Relaxed surfaces of IrPd3Ni4 (P4/mmm)

Miller indices refer to the conventional cell with roughly a = 5.4 Å, c = 3.5 Å. A slab's termination, or an adsorbate's site, needn't be the most stable one. Unless it was free, the lattice is the bulk crystal's, which may come from another functional.

A (201) slab (4 Ir, 16 Ni and 12 Pd atoms, net moment 23.6 μB), relaxed in r2SCAN:
32
Lattice="5.3778 0 0 0 8.9186 0 0 0 20.8262" pbc="T T F"
Pd 2.689 2.883 7.129
Pd 2.689 7.374 7.148
Ni 1.286 0.657 7.244
Ni 4.092 0.657 7.244
Ir 0 2.858 7.25
Pd 0 7.347 7.188
Ni 1.279 5.05 7.274
Ni 4.098 5.05 7.274
Ni 1.315 3.55 9.223
Ni 4.063 3.55 9.223
Ni 1.349 7.949 9.31
Ni 4.029 7.949 9.31
Pd 0 1.274 9.406
Pd 2.689 1.316 9.405
Ir 0 5.788 9.409
Pd 2.689 5.752 9.37
Pd 0 3.998 11.42
Pd 2.689 3.955 11.421
Ir 0 8.401 11.418
Ni 1.349 6.241 11.517
Ni 4.029 6.241 11.517
Pd 2.689 8.438 11.456
Ni 1.315 1.721 11.604
Ni 4.063 1.721 11.604
Ni 1.279 0.221 13.552
Ni 4.098 0.221 13.552
Ir 0 2.413 13.576
Ni 1.286 4.614 13.582
Ni 4.092 4.614 13.582
Pd 0 6.842 13.638
Pd 2.689 2.388 13.697
Pd 2.689 6.816 13.679

A (201) slab with H2O added as an adsorbate (2 H, 8 Ir, 32 Ni, 1 O and 24 Pd atoms, net moment 46.9 μB), relaxed in r2SCAN with the first 32 atoms held:
67
Lattice="5.3778 8.9186 0 -5.3778 8.9186 0 0 0 20.8262" pbc="T T F"
Pd 0 7.347 5.938
Pd -2.689 7.374 5.898
Pd 2.689 7.374 5.898
Pd -2.689 11.802 5.879
Pd 2.689 11.802 5.879
Pd 0 16.266 5.938
Ir 0 2.858 6
Ni -1.279 5.05 6.024
Ni 1.279 5.05 6.024
Ni -4.092 9.576 5.994
Ni -1.286 9.576 5.994
Ni 1.286 9.576 5.994
Ni 4.092 9.576 5.994
Ir 0 11.777 6
Ni -1.279 13.969 6.024
Ni 1.279 13.969 6.024
Ni -1.315 3.55 7.973
Ni 1.315 3.55 7.973
Ni -1.315 12.468 7.973
Ni 1.315 12.468 7.973
Pd -2.689 5.752 8.12
Pd 2.689 5.752 8.12
Ni -4.029 7.949 8.06
Ni -1.349 7.949 8.06
Ni 1.349 7.949 8.06
Ni 4.029 7.949 8.06
Pd 0 1.274 8.156
Ir 0 5.788 8.159
Pd -2.689 10.235 8.155
Pd 0 10.192 8.156
Pd 2.689 10.235 8.155
Ir 0 14.707 8.159
Pd 0.004 4.007 10.163
Pd -2.689 8.448 10.203
Ir -0.002 8.412 10.167
Pd 2.689 8.448 10.197
Pd -2.676 12.906 10.202
Pd 0 12.933 10.186
Pd 2.691 12.884 10.165
Ir -0.001 17.33 10.166
Ni -1.349 6.25 10.263
Ni 1.341 6.253 10.258
Ni 4.06 10.65 10.348
Ni -4.059 10.657 10.344
Ni -1.316 10.657 10.343
Ni 1.321 10.654 10.345
Ni -1.345 15.167 10.271
Ni 1.349 15.17 10.259
Ir 0 2.424 12.324
Ni -1.292 4.624 12.325
Ni 1.253 4.627 12.313
Ni 1.282 9.149 12.296
Ni -4.101 9.154 12.294
Ni -1.282 9.15 12.294
Ni 4.096 9.154 12.293
Ir 0.005 11.321 12.318
Ni 1.302 13.536 12.32
Pd -2.688 6.829 12.427
Pd 2.676 6.844 12.409
Pd -0.006 6.853 12.389
Pd -2.693 11.303 12.437
Pd 2.691 11.316 12.446
Pd 0.005 15.784 12.379
Ni -1.268 13.54 12.476
O -1.42 13.636 14.571
H -1.475 12.704 14.827
H -2.293 14.011 14.756

A (201) slab with NH3 added as an adsorbate (3 H, 8 Ir, 1 N, 32 Ni and 24 Pd atoms, net moment 46.8 μB), relaxed in r2SCAN with the first 32 atoms held:
68
Lattice="5.3778 8.9186 0 -5.3778 8.9186 0 0 0 20.8262" pbc="T T F"
Pd 0 7.347 5.938
Pd -2.689 7.374 5.898
Pd 2.689 7.374 5.898
Pd -2.689 11.802 5.879
Pd 2.689 11.802 5.879
Pd 0 16.266 5.938
Ir 0 2.858 6
Ni -1.279 5.05 6.024
Ni 1.279 5.05 6.024
Ni -4.092 9.576 5.994
Ni -1.286 9.576 5.994
Ni 1.286 9.576 5.994
Ni 4.092 9.576 5.994
Ir 0 11.777 6
Ni -1.279 13.969 6.024
Ni 1.279 13.969 6.024
Ni -1.315 3.55 7.973
Ni 1.315 3.55 7.973
Ni -1.315 12.468 7.973
Ni 1.315 12.468 7.973
Pd -2.689 5.752 8.12
Pd 2.689 5.752 8.12
Ni -4.029 7.949 8.06
Ni -1.349 7.949 8.06
Ni 1.349 7.949 8.06
Ni 4.029 7.949 8.06
Pd 0 1.274 8.156
Ir 0 5.788 8.159
Pd -2.689 10.235 8.155
Pd 0 10.192 8.156
Pd 2.689 10.235 8.155
Ir 0 14.707 8.159
Pd 0.001 4.023 10.194
Pd -2.689 8.447 10.198
Ir -0.001 8.41 10.163
Pd 2.688 8.446 10.203
Pd -2.687 12.88 10.161
Pd 0.006 12.927 10.168
Pd 2.706 12.913 10.212
Ir -0.003 17.329 10.165
Ni 1.353 6.25 10.256
Ni -1.347 6.251 10.269
Ni -1.317 10.649 10.348
Ni -4.059 10.655 10.346
Ni 1.321 10.658 10.345
Ni 4.062 10.658 10.34
Ni -1.351 15.168 10.263
Ni 1.34 15.173 10.256
Ir 0.006 2.399 12.319
Ni 1.309 4.613 12.306
Ni -4.095 9.146 12.297
Ni -1.28 9.15 12.293
Ni 1.274 9.149 12.293
Ni 4.097 9.148 12.29
Ir -0.002 11.34 12.325
Ni -1.296 13.538 12.322
Ni 1.249 13.542 12.315
Pd -2.7 6.842 12.407
Pd 2.69 6.827 12.432
Pd 0.008 6.863 12.372
Pd -2.685 11.313 12.447
Pd 2.684 11.295 12.433
Pd -0.007 15.771 12.387
Ni -1.263 4.613 12.533
N -1.38 4.731 14.548
H -2.165 4.185 14.888
H -1.492 5.685 14.877
H -0.53 4.35 14.952

A (201) slab with NH3 added as an adsorbate (3 H, 8 Ir, 1 N, 32 Ni and 24 Pd atoms, net moment 46.4 μB), relaxed in r2SCAN with the first 32 atoms held:
68
Lattice="5.3778 8.9186 0 -5.3778 8.9186 0 0 0 20.8262" pbc="T T F"
Pd 0 7.347 5.938
Pd -2.689 7.374 5.898
Pd 2.689 7.374 5.898
Pd -2.689 11.802 5.879
Pd 2.689 11.802 5.879
Pd 0 16.266 5.938
Ir 0 2.858 6
Ni -1.279 5.05 6.024
Ni 1.279 5.05 6.024
Ni -4.092 9.576 5.994
Ni -1.286 9.576 5.994
Ni 1.286 9.576 5.994
Ni 4.092 9.576 5.994
Ir 0 11.777 6
Ni -1.279 13.969 6.024
Ni 1.279 13.969 6.024
Ni -1.315 3.55 7.973
Ni 1.315 3.55 7.973
Ni -1.315 12.468 7.973
Ni 1.315 12.468 7.973
Pd -2.689 5.752 8.12
Pd 2.689 5.752 8.12
Ni -4.029 7.949 8.06
Ni -1.349 7.949 8.06
Ni 1.349 7.949 8.06
Ni 4.029 7.949 8.06
Pd 0 1.274 8.156
Ir 0 5.788 8.159
Pd -2.689 10.235 8.155
Pd 0 10.192 8.156
Pd 2.689 10.235 8.155
Ir 0 14.707 8.159
Pd 0 3.984 10.198
Pd -2.689 8.443 10.201
Ir 0 8.393 10.163
Pd 2.689 8.442 10.201
Pd -2.692 12.868 10.157
Pd 0 12.927 10.173
Pd 2.692 12.868 10.157
Ir 0 17.325 10.162
Ni -1.345 6.239 10.262
Ni 1.345 6.239 10.262
Ni -1.315 10.641 10.349
Ni 1.315 10.64 10.349
Ni -1.351 15.164 10.263
Ni 1.351 15.164 10.263
Ni -4.091 10.645 10.377
Ni 4.091 10.645 10.377
Ni -1.322 4.618 12.305
Ni 1.321 4.617 12.307
Ni -4.093 9.131 12.285
Ni -1.271 9.138 12.295
Ni 1.272 9.138 12.295
Ni 4.092 9.131 12.284
Ir 0 11.343 12.326
Ni -1.295 13.532 12.32
Ni 1.295 13.532 12.32
Ir 0 2.446 12.45
Pd -2.69 6.822 12.433
Pd 0 6.842 12.388
Pd 2.69 6.822 12.433
Pd -2.672 11.298 12.435
Pd 2.672 11.298 12.436
Pd 0 15.765 12.386
N 0.001 2.366 14.627
H -0.766 1.796 14.965
H 0.874 1.975 14.964
H -0.101 3.303 14.999
